Relaxed surfaces of BeNaB3O6 (C2221)

Miller indices refer to the conventional cell with roughly a = 7.8 Å, b = 11.9 Å, c = 5.2 Å. A slab's termination, or an adsorbate's site, needn't be the most stable one. Unless it was free, the lattice is the bulk crystal's, which may come from another functional.

A (111) slab (18 B, 6 Be, 6 Na and 36 O atoms), relaxed in r2SCAN with the first 24 atoms held:
66
Lattice="7.116 0 0 2.8233 8.3573 0 0 0 26.8981" pbc="T T F"
O 7.234 1.335 11.339
Be 3.324 6.136 11.485
O 2.706 4.77 11.933
O 4.806 6.475 11.857
O 7.183 6.67 11.897
O 9.455 7.296 12.227
B 5.971 6.23 12.412
O 3.924 2.829 12.457
B 2.738 3.591 12.513
Be 6.616 0.595 12.572
B 8.302 6.703 12.699
B 3.968 1.479 12.869
O 5.133 0.883 12.984
O 1.646 3.008 13.142
O 2.757 0.879 13.184
B 1.637 1.654 13.394
O 6.015 5.529 13.637
O 0.484 1.062 13.867
Na 5.977 2.981 14.003
O 8.294 6.157 13.964
Na 3.962 7.003 14.128
B 7.202 5.415 14.393
O 7.234 4.587 15.413
Be 0.5 1.031 15.559
O 4.87 3.204 7.695
Be 3.423 2.881 7.826
O 7.249 3.262 7.76
O 2.693 1.556 7.879
O 2.376 4.023 8.239
B 6.014 2.925 8.287
B 2.735 0.33 8.368
B 1.216 3.307 8.584
O 6.757 7.993 8.56
O 4.393 8.008 8.747
Be 2.203 5.419 8.941
O 7.977 6.038 8.95
B 6.805 6.629 8.851
O 5.607 5.973 9.114
B 4.458 6.726 9.214
O 6.002 2.327 9.572
O 3.338 6.122 9.738
O 1.188 2.84 9.868
Na 8.458 8.225 10.209
B 7.201 2.139 10.315
Na 4.675 4.04 10.589
O 1.967 1.545 15.74
O 4.312 1.789 15.939
O 2.813 7.961 16.018
O 6.617 2.189 16.257
O 4.092 6.025 16.375
B 3.062 1.437 16.482
B 2.896 6.749 16.564
Be 6.856 3.847 16.743
B 5.421 1.714 16.763
B 4.324 4.833 17.095
O 8.983 6.092 17.232
O 5.534 4.397 17.372
O 3.214 4.148 17.547
B 1.967 4.718 17.534
O 3.011 0.936 17.764
O 8.004 3.996 17.858
O 5.377 1.181 18.01
Na 0.831 1.677 18.332
B 4.187 0.516 18.488
Na 6.855 5.95 18.653
O 6.986 7.967 19.395

A (110) slab (12 B, 4 Be, 4 Na and 24 O atoms), relaxed in r2SCAN with the first 18 atoms held:
44
Lattice="5.2133 0 0 0 7.116 0 0 0 27.2478" pbc="T T F"
O 1.951 5.47 11.332
O 4.711 6.999 11.515
Na 2.607 1.139 11.891
B 0.783 3.148 12.357
B 1.303 5.479 12.548
Be 0 0.5 12.862
O 0.502 1.983 12.895
O 0.656 4.359 13.023
O 1.303 6.632 13.306
O 3.91 0.484 13.942
O 3.262 2.757 14.225
O 3.109 5.133 14.353
Be 2.607 6.616 14.385
B 3.91 1.637 14.7
B 3.39 3.968 14.891
Na 0 5.977 15.357
O 2.105 0.117 15.733
O 4.558 1.646 15.916
O 4.104 4.574 7.609
O 3.457 6.924 7.662
O 2.883 2.159 7.852
Be 3.007 3.672 8.15
B 4.09 5.795 8.19
B 3.418 1.021 8.322
Na 0.4 2.921 8.571
O 2.115 4.362 9.196
O 4.731 5.926 9.416
O 4.029 1.085 9.597
B 4.526 7.025 10.214
B 1.816 4.372 10.489
O 1.316 3.186 11.052
O 3.923 3.93 16.196
B 4.423 2.744 16.758
B 1.919 0.091 17.034
O 1.422 6.031 17.651
O 2.125 1.19 17.832
O 4.721 2.754 18.052
Na 3.007 4.195 18.676
B 0.812 6.095 18.926
B 1.484 1.321 19.058
Be 0.4 3.444 19.098
O 0.277 4.957 19.395
O 0.85 0.192 19.586
O 1.498 2.542 19.638

A (010) slab (12 B, 4 Be, 4 Na and 24 O atoms), relaxed in r2SCAN:
44
Lattice="5.2133 0 0 0 7.8163 0 0 0 26.7136" pbc="T T F"
Na 1.917 1.132 7.593
O 3.578 7.642 8.062
O 2.925 4.958 8.513
Be 3.619 6.267 8.718
O 1.438 3.114 8.758
O 0.125 1.205 8.973
B 4.145 0.394 9.241
B 2.13 4.222 9.278
B 0.633 2.313 9.562
O 4.51 6.84 9.959
O 3.219 1.121 10.09
O 1.92 4.514 10.621
O 0.444 2.644 10.884
B 4.395 6.674 11.336
B 1.182 3.692 11.428
B 3.344 1.111 11.453
O 4.599 5.526 11.95
O 3.967 7.799 12.063
O 2.936 2.076 12.259
O 1.166 3.868 12.792
Be 5.09 4.831 13.273
Na 2.545 6.029 13.336
Na 5.152 1.787 13.378
Be 2.484 2.985 13.44
O 3.773 3.948 13.921
O 0.329 5.74 14.455
O 1.36 0.017 14.651
O 1.993 2.29 14.764
B 3.789 4.124 15.286
B 0.737 6.705 15.261
B 1.789 1.143 15.377
O 3.051 5.173 15.829
O 4.527 3.302 16.092
O 0.613 6.695 16.623
O 1.904 0.976 16.755
B 3.24 5.504 17.151
B 4.736 3.594 17.436
B 1.539 7.422 17.472
O 2.731 6.611 17.74
Be 1.012 1.549 17.996
O 4.045 4.702 17.955
O 0.318 2.858 18.201
O 0.971 0.175 18.651
Na 4.524 6.684 19.121

A (221) slab (24 B, 8 Be, 8 Na and 48 O atoms), relaxed in r2SCAN with the first 35 atoms held:
88
Lattice="7.116 0 0 2.8233 12.3036 0 0 0 27.3431" pbc="T T F"
O 7.234 0.694 11.63
B 2.738 3.212 11.991
O 3.924 2.474 12.19
O 6.015 5.412 12.41
Na 3.962 6.965 12.385
O 8.294 6.113 12.51
O 1.646 2.87 12.778
Be 3.324 9.69 12.945
Be 6.616 0.404 13.039
B 3.968 1.337 13.026
B 7.202 5.555 13.161
O 4.806 10.133 13.184
O 7.183 10.331 13.158
O 5.133 0.812 13.333
O 9.455 11.03 13.261
O 2.757 0.875 13.522
B 1.637 1.676 13.464
Na 5.977 3.129 13.599
O 2.706 8.55 13.821
B 5.971 10.086 13.79
B 8.302 10.628 13.904
O 0.484 1.273 14.106
O 7.234 5.112 14.398
B 2.738 7.63 14.759
O 3.924 6.892 14.958
O 6.015 9.83 15.177
Na 3.962 11.383 15.153
O 8.294 10.531 15.278
O 8.762 7.288 15.545
Be 0.5 1.805 15.713
Be 6.616 4.822 15.806
B 3.968 5.755 15.794
O 4.359 2.445 15.925
B 7.202 9.973 15.929
O 1.983 2.247 15.952
Be 3.45 0.824 7.643
O 4.934 1.128 7.563
O 7.287 1.56 7.643
O 2.521 2.036 7.846
O 5.618 11.817 8.105
B 6.077 1.228 8.21
B 1.324 1.751 8.376
B 5.594 10.949 9.074
O 6.054 1.049 9.627
O 6.764 10.386 9.623
Na 3.931 2.414 9.678
O 4.396 10.498 9.679
O 1.252 1.643 9.778
B 6.746 9.201 10.335
B 7.238 1.144 10.392
O 4.848 5.576 10.36
O 7.23 5.744 10.385
Be 3.376 5.359 10.471
O 2.377 6.609 10.564
O 7.89 8.616 10.638
B 4.419 9.47 10.566
Be 2.163 8.184 10.713
O 5.527 8.678 10.748
Na 8.584 11.19 10.908
O 2.703 4.127 11.013
B 6.008 5.565 11.016
B 8.298 6.108 11.145
O 3.267 9.125 11.255
O 6.619 3.133 15.944
O 5.14 5.251 16.105
B 1.606 6.064 16.243
O 2.777 5.324 16.333
O 7.077 0.639 16.606
B 3.124 2.41 16.602
B 5.47 2.808 16.652
O 7.606 5.622 16.844
Na 6.131 7.428 16.876
O 7.253 9.531 17.172
B 2.843 12.013 17.538
O 3.919 11.103 17.553
O 3.126 2.559 17.979
O 5.493 2.876 18.009
Na 0.941 3.516 17.974
B 3.975 10.045 18.479
O 8.962 11.812 18.488
Be 6.592 9.77 18.554
O 5.122 9.413 18.72
B 4.319 2.555 18.778
O 2.783 9.702 19.107
B 8.807 10.54 19.057
O 7.597 10.271 19.602
O 4.336 2.243 20.026
Na 4.571 0.169 20.33

A (221) slab (36 B, 12 Be, 12 Na and 72 O atoms), relaxed in r2SCAN with the first 35 atoms held:
132
Lattice="7.116 0 0 2.8233 12.3036 0 0 0 32.8785" pbc="T T F"
O 7.234 5.112 14.398
B 2.738 7.63 14.759
O 3.924 6.892 14.958
O 6.015 9.83 15.177
Na 3.962 11.383 15.153
O 8.294 10.531 15.278
O 8.762 7.288 15.545
Be 0.5 1.805 15.713
Be 6.616 4.822 15.806
B 3.968 5.755 15.794
O 4.359 2.445 15.925
B 7.202 9.973 15.929
O 1.983 2.247 15.952
O 6.632 3.145 16.029
O 5.133 5.23 16.1
B 1.637 6.094 16.232
O 2.757 5.293 16.29
Na 5.977 7.547 16.367
O 6.999 0.664 16.589
B 3.148 2.2 16.558
B 5.479 2.742 16.671
O 7.6 5.691 16.874
O 7.234 9.53 17.165
B 9.854 12.048 17.526
O 3.924 11.309 17.726
O 3.192 1.944 17.945
Na 1.139 3.498 17.921
O 5.47 2.646 18.046
O 8.762 11.706 18.313
Be 7.617 6.223 18.481
Be 6.616 9.24 18.574
B 3.968 10.173 18.561
B 4.378 2.087 18.696
O 1.983 6.665 18.72
O 4.359 6.863 18.693
O 5.28 1.097 7.547
O 0.54 1.466 7.707
Be 3.817 0.744 7.842
O 2.878 1.959 8.027
B 6.417 1.139 8.217
O 6.056 11.733 8.362
B 1.653 1.688 8.501
B 5.869 10.793 9.247
Na 4.524 2.839 9.419
O 6.342 0.92 9.623
O 4.595 10.427 9.743
O 6.947 10.079 9.806
O 1.494 1.618 9.894
O 5.153 5.14 10.214
B 0.369 1.034 10.43
O 7.564 5.307 10.367
Be 3.709 5.395 10.527
B 6.799 8.925 10.564
B 4.443 9.387 10.612
O 2.646 6.516 10.662
Na 8.802 11.078 10.765
B 6.313 5.309 10.912
O 5.487 8.513 10.867
O 2.646 4.276 10.97
Be 2.194 7.978 10.988
O 7.841 8.252 11.005
B 1.619 5.521 11.154
O 3.223 9.164 11.231
O 0.334 0.526 11.648
B 2.656 3.177 11.806
O 3.842 2.479 11.895
O 6.183 5.421 12.31
O 1.432 5.703 12.536
O 1.586 2.853 12.586
B 3.951 1.361 12.781
Na 4.846 7.358 12.857
Be 6.649 0.399 12.983
O 5.151 0.895 13.048
Be 3.302 9.711 12.969
B 7.356 5.416 13.133
O 4.821 10.019 13.152
O 7.174 10.36 13.161
B 1.606 1.665 13.326
O 9.454 11.023 13.269
O 2.774 0.927 13.372
Na 5.814 3.107 13.823
O 2.707 8.51 13.763
B 5.976 10.078 13.803
B 8.298 10.628 13.92
O 0.49 1.296 14.043
O 6.635 7.547 18.744
O 5.133 9.605 18.789
Na 6.007 11.958 19.066
O 2.8 9.763 19.162
O 6.936 5.081 19.347
B 3.145 6.675 19.343
B 8.833 10.692 19.332
B 5.486 7.191 19.414
O 7.54 10.086 19.655
O 4.444 1.612 19.899
O 1.144 3.43 20.347
B 7.044 4.137 20.269
O 3.193 6.527 20.741
Na 8.306 7.989 20.718
O 5.486 7.171 20.792
O 9.007 11.376 20.773
O 6.023 3.742 21.136
O 4.239 11.642 21.102
Be 7.519 10.742 21.168
B 1.362 2.47 21.345
Be 3.948 1.414 21.353
B 4.387 6.651 21.464
O 6.531 12.024 21.503
B 2.954 11.53 21.602
O 2.578 2.11 21.706
B 6.12 2.526 21.845
O 7.364 1.956 21.98
B 5.274 11.804 22.015
Na 3.802 4.005 22.293
O 7.42 9.748 22.342
O 5.04 1.97 22.411
O 4.467 6.212 22.715
O 2.734 11.505 22.949
O 8.406 7.793 23.193
B 7.395 8.754 23.211
O 5.08 11.709 23.355
Na 7.746 12.198 23.638
B 3.786 11.445 23.918
Be 3.89 6.461 24.127
B 8.426 6.741 24.135
O 6.366 8.579 24.138
O 2.442 6.129 24.44
O 7.203 6.415 24.715
B 6.144 7.287 24.658
O 4.906 7.034 25.129
O 3.573 11.117 25.145
Na 4.527 9.262 25.6

A (112) slab (30 B, 10 Be, 10 Na and 60 O atoms), relaxed in r2SCAN with the first 42 atoms held:
110
Lattice="7.116 0 0 -1.4694 14.0657 0 0 0 27.3616" pbc="T T F"
O 5.133 0.863 11.712
B 3.968 1.467 11.774
O 3.924 2.878 11.77
O 2.706 4.888 11.831
Be 3.324 6.326 11.798
O 4.001 11.694 11.756
O 2.757 0.801 11.902
B 2.738 3.592 12.045
B 2.909 10.859 11.952
Na -0.33 12.456 12.158
B 1.637 1.482 12.327
O 4.806 6.542 12.252
O 0.067 6.717 12.347
O 1.646 2.852 12.478
O 0.484 0.778 12.608
B 5.971 6.146 12.713
O 2.941 9.772 12.689
O 2.339 7.221 12.844
B 1.186 6.517 13.125
Na 5.977 2.576 13.294
O 6.015 5.121 13.682
Be 2.323 8.706 13.654
O 0.841 8.862 14.133
Be 0.5 0.259 14.219
O 1.178 5.627 14.177
B -0.324 9.466 14.195
O -0.368 10.877 14.191
O 5.58 8.8 14.323
O 5.529 12.887 14.252
B 0.086 4.792 14.373
B 5.561 11.591 14.466
Na 3.962 6.389 14.579
O 1.983 0.475 14.673
B 4.46 9.481 14.748
O 4.359 0.651 14.768
O 4.469 10.851 14.899
O 3.307 8.777 15.029
B 3.148 0.079 15.134
O 0.117 3.705 15.11
O 6.632 1.154 15.265
B 5.479 0.45 15.546
Na 1.684 10.575 15.715
O 5.01 4.071 7.089
Na 4.182 5.981 7.192
O 0.244 4.548 7.379
B 6.166 3.83 7.636
B 1.342 4.362 8.163
O 2.331 5.297 8.312
O 6.247 2.857 8.664
O 1.477 3.203 8.924
Na 3.892 3.164 8.93
O 5.458 11.027 9.233
B 0.302 2.515 9.316
O 5.289 6.977 9.273
Be 1.958 6.346 9.356
B -0.557 7.567 9.424
O 0.566 6.887 9.455
B 5.435 9.742 9.499
O -0.524 8.954 9.58
Be -0.952 12.317 9.611
O 4.228 9.058 9.734
O 0.522 12.548 9.743
B 4.212 7.691 9.78
O 2.895 12.765 9.912
O 3.093 7.036 10.221
O 0.34 1.643 10.291
B 1.688 12.193 10.258
O 5.194 13.233 10.465
B 3.998 12.581 10.701
Na 1.37 8.72 11.066
Be 6.628 0.692 11.192
O 1.711 11.205 11.272
Be -0.121 2.531 16.043
O 1.742 13.108 16.069
O 4.01 13.651 16.593
O 3.058 6.57 16.709
Be 3.358 8.225 16.707
B 2.936 12.762 16.77
O 4.404 4.609 17.027
B 3.145 5.303 17.022
Na -0.305 13.801 16.968
O 4.802 8.602 17.079
O 2.038 4.449 17.231
O 0.033 8.692 17.222
O 1.003 2.301 17.274
O 5.776 2.71 17.304
B 2.136 3.082 17.312
B 4.513 3.251 17.256
O 3.381 2.479 17.37
O 3.01 11.654 17.425
Na -0.341 5.01 17.612
O 2.331 9.079 17.607
B 5.914 8.263 17.705
B 1.144 8.547 18.033
Be 6.826 1.872 18.2
Be 2.412 10.707 18.551
O 5.901 7.402 18.795
O 0.898 10.865 18.86
O -0.474 12.816 18.946
O 6.784 0.692 19.028
O 1.13 7.746 19.144
B -0.247 11.425 19.17
B 0.029 6.848 19.308
B 5.441 13.436 19.309
O 0.126 5.609 19.642
Na 3.72 8.275 19.56
O 5.78 10.707 19.633
O 3.43 10.501 19.734
B 4.512 11.276 19.746
O 4.433 12.678 19.819

A (021) slab (18 B, 6 Be, 6 Na and 36 O atoms), relaxed in r2SCAN with the first 25 atoms held:
66
Lattice="7.8163 0 0 -3.9081 7.9084 0 0 0 26.9096" pbc="T T F"
O 3.908 3.177 11.33
B 3.908 6.804 11.617
O 2.897 7.738 11.659
Na -1.834 4.472 11.928
Be 2.997 4.472 11.928
O 2.897 1.205 12.198
B 3.908 2.14 12.24
O 3.908 5.766 12.527
O 2.21 3.858 13.134
B 2.788 0.253 13.202
O 4.92 2.059 13.172
O -2.21 7.466 13.438
O 0 4.39 13.733
B 1.12 3.534 13.793
Be -2.997 6.19 13.889
Na 1.834 6.19 13.889
O 3.908 0.082 14.044
B 5.028 0.938 13.984
O -2.21 4.914 14.339
O 6.118 0.614 14.643
O 1.012 2.413 14.605
B -1.12 4.219 14.575
O 3.908 6.614 15.25
B 0 2.332 15.537
O -1.012 3.267 15.579
O 0.021 7.688 7.53
Na 5.797 1.046 7.927
O -0.926 5.583 8.239
B 0.062 6.552 8.231
Be 3.233 0.909 8.349
O 3.857 2.224 8.646
O 1.954 0.501 9.081
O 1.176 6.361 9.066
B -1.054 4.668 9.269
O 5.719 3.923 9.526
O -0.31 0.678 9.56
B 0.925 0.034 9.73
Be 4.763 2.699 9.792
Na 1.995 2.776 9.807
B 1.187 5.373 10.018
O 0.049 4.573 10.179
O 5.474 1.415 10.51
B 6.541 0.669 10.572
O 2.261 5.104 10.739
O -2.915 6.909 10.682
Na -1.749 7.821 15.679
Be 2.964 7.848 15.806
B 3.991 5.58 16.143
O 3.015 4.632 16.214
O 0.041 1.314 16.492
O 5.048 5.569 17.049
O 2.066 7.309 17.015
B 3.049 3.611 17.145
Na 5.604 1.685 17.363
O 2.032 2.814 17.351
B 0.901 6.923 17.501
Be 1.191 1.606 17.581
O -0.134 7.886 17.664
O 4.286 3.457 17.845
B 5.254 4.432 17.792
O 0.557 5.615 17.859
O -1.359 4.25 18.425
O 1.582 0.469 18.476
B -0.615 5.421 18.538
B -1.247 7.626 18.512
O -1.187 6.447 19.242

A (001) slab (24 B, 8 Be, 8 Na and 48 O atoms), relaxed in r2SCAN with the first 36 atoms held:
88
Lattice="7.8163 0 0 0 11.8936 0 0 0 25.2465" pbc="T T F"
O 2.897 3.313 10.672
O 6.805 9.26 10.672
B 2.788 1.934 10.8
B 6.696 7.881 10.8
O 3.908 1.251 11.32
B 3.908 3.988 11.32
O 3.908 5.368 11.32
O 0 7.198 11.32
B 0 9.935 11.32
O 0 11.314 11.32
B 5.028 1.934 11.84
B 1.12 7.881 11.84
O 4.92 3.313 11.968
O 1.012 9.26 11.968
O 6.118 1.257 12.121
O 2.21 7.203 12.121
Na 2.074 0 12.623
Be 6.905 0 12.623
Be 2.997 5.947 12.623
Na 5.982 5.947 12.623
O 2.21 4.69 13.125
O 6.118 10.637 13.125
O 1.012 2.634 13.279
O 4.92 8.581 13.279
B 1.12 4.012 13.407
B 5.028 9.959 13.407
O 0 0.579 13.927
B 0 1.959 13.927
O 0 4.696 13.927
O 3.908 6.526 13.927
B 3.908 7.906 13.927
O 3.908 10.643 13.927
B 6.696 4.012 14.446
B 2.788 9.959 14.446
O 6.805 2.634 14.574
O 2.897 8.581 14.574
O 5.232 10.382 6.956
B 4.19 9.818 7.44
O 4.103 8.422 7.785
O 3.002 10.543 7.81
Na 2.174 0.833 7.962
O 0.536 2.694 8.059
O 1.956 4.597 8.192
B 0.727 4.047 8.255
Be 3.331 5.203 8.459
Na 6.637 10.621 8.545
B 7.188 2.079 8.598
O 6.02 2.857 8.59
O 7.39 4.797 8.643
B 3.16 7.939 8.614
B 2.033 10.039 8.65
B 6.098 4.217 8.67
O 4.931 4.944 8.839
O 2.088 8.691 9.037
O 7.238 0.874 9.102
O 3.265 6.64 9.105
O 1.064 10.843 9.073
Be 0.578 0.195 9.996
Be 4.577 6.198 10.022
Na 1.413 5.684 10.347
O 1.747 1.235 10.38
O 5.633 7.175 10.478
O 1.725 10.665 14.768
Na 5.321 0.263 14.899
O 5.655 4.712 14.867
Be 0.669 11.642 15.224
Be 4.486 5.752 15.251
O 3.33 5.073 16.144
O 7.173 11.2 16.141
O 4.972 6.998 16.173
O 5.997 9.149 16.21
O 1.023 1.002 16.407
O 3.482 1.15 16.603
B 2.19 1.729 16.576
B 3.28 3.867 16.648
B 5.941 7.802 16.597
B 7.068 9.901 16.633
O 2.112 3.09 16.656
Na 2.729 7.22 16.701
Be 7.239 0.743 16.788
B 4.635 1.9 16.991
O 5.865 1.349 17.055
O 4.444 3.252 17.188
Na 6.082 5.114 17.284
O 6.91 7.298 17.436
O 0.195 9.418 17.462
B 0.282 8.023 17.807
O 1.324 7.458 18.291
